Relaxed point defects in LiNaSn3O7 (P-1)

Each is one defect in a periodic cell, named by the atoms that it adds and removes. Nearby atoms may have rearranged, and its site needn't be the most stable one. Unless it was free, the lattice is the bulk crystal's, which may come from another functional.

One interstitial H atom (HLi8Na8O56Sn24, charge +1), loosely relaxed in r2SCAN+rVV10:
97
Lattice="1.5757 -0.0162 10.6108 9.5741 -3.5868 -5.1683 1.2845 10.7408 -5.3238" pbc="T T T"
Li 10.864 7.16 -8.681
Na 7.221 7.913 -7.904
O 7.368 3.148 -6.385
O 10.18 4.18 -6.259
O 7.796 6.331 -6.331
O 10.797 7.314 -6.29
O 5.456 8.369 -6.243
O 9.63 1.204 -6.128
Sn 8.307 4.577 -5.318
Sn 5.977 6.549 -5.28
Sn 9.024 7.749 -5.26
Sn 3.597 8.743 -5.213
Sn 10.107 -0.622 -5.147
Sn 7.746 1.582 -5.11
O 9.541 5.936 -4.264
O 4.219 6.982 -4.21
O 7.202 7.952 -4.191
O 1.879 8.934 -4.192
O 8.349 -0.177 -4.114
O 6.012 1.792 -4.121
O 8.99 2.943 -4.123
O 6.707 5.038 -4.131
Li 5.433 3.595 -3.532
Na 1.75 4.316 -2.651
Na 10.049 4.327 -2.555
Na 7.772 6.432 -2.597
Li 4.133 7.154 -1.807
Li 8.278 -0.038 -1.709
O 1.924 -0.43 -1.156
O 6.991 -1.469 -1.06
O 2.348 2.738 -1.076
O 2.903 5.695 -1.072
O 6.021 6.711 -1.056
O 3.564 8.937 -1.115
O 10.207 -0.436 -1.044
O 4.727 0.639 -1.006
O 7.688 1.796 -1.042
O 10.656 2.749 -0.979
O 5.354 3.782 -0.976
O 11.146 5.676 -1.048
O 8.852 7.76 -0.995
O 8.341 4.774 -0.9
Sn 2.857 0.979 -0.066
Sn 1.836 9.147 -0.117
Sn 11.161 0.988 0.009
Sn 5.983 1.968 -0.007
Sn 3.554 4.11 -0.039
Sn 7.005 8.152 -0.014
Sn 8.857 2.956 0.117
Sn 6.529 5.14 0.105
Sn 1.283 6.152 0.115
Sn 10.593 -2.004 0.234
Sn 5.422 -1.02 0.16
Sn 9.586 6.141 0.177
O 4.111 2.379 1.007
O 3.556 -0.641 1.108
O 1.293 1.454 1.144
O 1.808 4.373 1.087
O 7.703 6.497 1.142
O 8.87 -1.806 1.24
O 6.357 0.403 1.249
O 9.595 1.445 1.244
O 7.063 3.42 1.156
O 10.073 4.373 1.164
O 2.226 7.584 1.174
O 10.515 7.565 1.245
O 5.435 8.628 1.198
O 4.752 5.34 1.306
Li 8.305 -0.002 1.908
Li 4.079 7.383 1.922
H 4.889 4.941 2.191
Na 4.615 0.696 2.706
Na 2.335 2.78 2.674
Na 10.672 2.819 2.761
Li 7.058 3.498 3.65
O 5.713 2.096 4.192
O 3.471 4.204 4.207
O 6.377 5.339 4.173
O 4.081 7.303 4.208
O 10.555 -1.812 4.283
O 5.216 -0.845 4.292
O 8.231 0.148 4.302
O 2.885 1.202 4.365
Sn 2.311 7.743 5.249
Sn 8.832 -1.613 5.294
Sn 6.456 0.578 5.328
Sn 4.689 5.554 5.261
Sn 3.405 -0.602 5.372
Sn 4.141 2.557 5.409
O 2.833 5.927 6.25
O 6.977 -1.23 6.337
O 1.635 -0.174 6.403
O 4.648 0.804 6.411
O 2.283 2.953 6.359
O 5.079 3.974 6.5
Na 5.255 -0.728 8.006
Li 1.566 -0.032 8.788

One interstitial H atom (HLi8Na8O56Sn24, charge -1), loosely relaxed in r2SCAN+rVV10:
97
Lattice="1.5757 -0.0162 10.6108 9.5741 -3.5868 -5.1683 1.2845 10.7408 -5.3238" pbc="T T T"
Li 10.857 7.157 -8.833
Na 7.269 7.884 -7.851
O 7.423 3.146 -6.419
O 9.641 1.211 -6.197
O 10.193 4.202 -6.203
O 7.882 6.367 -6.237
O 5.517 8.388 -6.225
O 10.828 7.313 -6.111
Sn 8.308 4.571 -5.292
Sn 7.76 1.559 -5.18
Sn 6.009 6.553 -5.189
Sn 3.581 8.737 -5.25
Sn 9.04 7.737 -5.131
O 4.146 6.918 -4.404
O 8.369 -0.199 -4.217
O 6.03 1.785 -4.187
O 1.864 8.961 -4.202
O 8.979 2.896 -4.134
O 9.546 5.895 -4.149
O 7.195 7.957 -4.094
O 6.776 5.031 -4.04
Li 5.419 3.622 -3.709
Na 2.003 4.465 -2.762
Na 9.98 4.232 -2.504
Na 7.801 6.373 -2.53
Li 4.147 7.126 -1.567
Li 8.279 -0.058 -1.469
O 1.966 -0.392 -1.181
O 2.407 2.77 -1.102
O 2.869 5.696 -1.084
O 6.073 6.728 -1.08
O 7.026 -1.483 -0.953
O 4.771 0.622 -0.976
O 5.38 3.711 -0.96
O 11.095 5.655 -1.05
O 8.862 7.745 -0.995
O 3.557 8.899 -0.98
O 7.704 1.749 -0.933
O 10.593 2.704 -0.932
O 10.097 -0.498 -0.849
O 8.303 4.748 -0.825
Sn 2.883 0.999 -0.081
Sn 0.56 2.966 -0.107
Sn 3.592 4.148 0.034
Sn 7.022 8.144 -0.006
Sn 1.832 9.129 0.02
Sn 11.149 0.953 0.106
Sn 5.978 1.973 0.059
Sn 1.28 6.127 0.121
Sn 5.416 -1.028 0.215
Sn 8.851 2.952 0.207
Sn 6.468 5.147 0.183
Sn 9.571 6.117 0.198
Sn 10.598 -2.024 0.433
O 4.085 2.34 1.037
O 3.527 -0.649 1.115
O 1.257 1.449 1.065
O 1.761 4.338 1.066
O 4.722 5.403 1.111
O 7.073 3.4 1.242
O 10.099 4.374 1.202
O 7.721 6.515 1.164
O 2.198 7.525 1.248
O 10.524 7.564 1.23
O 6.333 0.392 1.322
O 5.484 8.603 1.257
O 8.852 -1.844 1.424
O 9.603 1.456 1.358
Li 8.294 0.009 2.028
Li 4.124 7.23 1.971
Na 4.515 0.684 2.733
Na 2.119 2.717 2.712
Na 10.79 2.856 2.767
H 4.557 5.424 3.048
Li 7.115 3.495 3.484
O 4.023 7.548 4.091
O 10.555 -1.85 4.216
O 8.22 0.127 4.238
O 5.669 2.048 4.162
O 3.219 3.926 4.23
O 6.768 5.253 4.184
O 5.188 -0.86 4.316
O 2.826 1.117 4.477
Sn 4.773 5.481 4.754
Sn 2.329 7.722 5.224
Sn 8.846 -1.631 5.253
Sn 6.451 0.568 5.292
Sn 4.104 2.529 5.423
Sn 3.412 -0.629 5.479
O 2.898 5.922 6.118
O 7.01 -1.224 6.319
O 5.125 4.033 6.256
O 4.684 0.797 6.449
O 2.286 2.913 6.531
O 1.655 -0.223 6.569
Na 5.335 -0.741 8.032
Li 1.584 -0.103 8.756
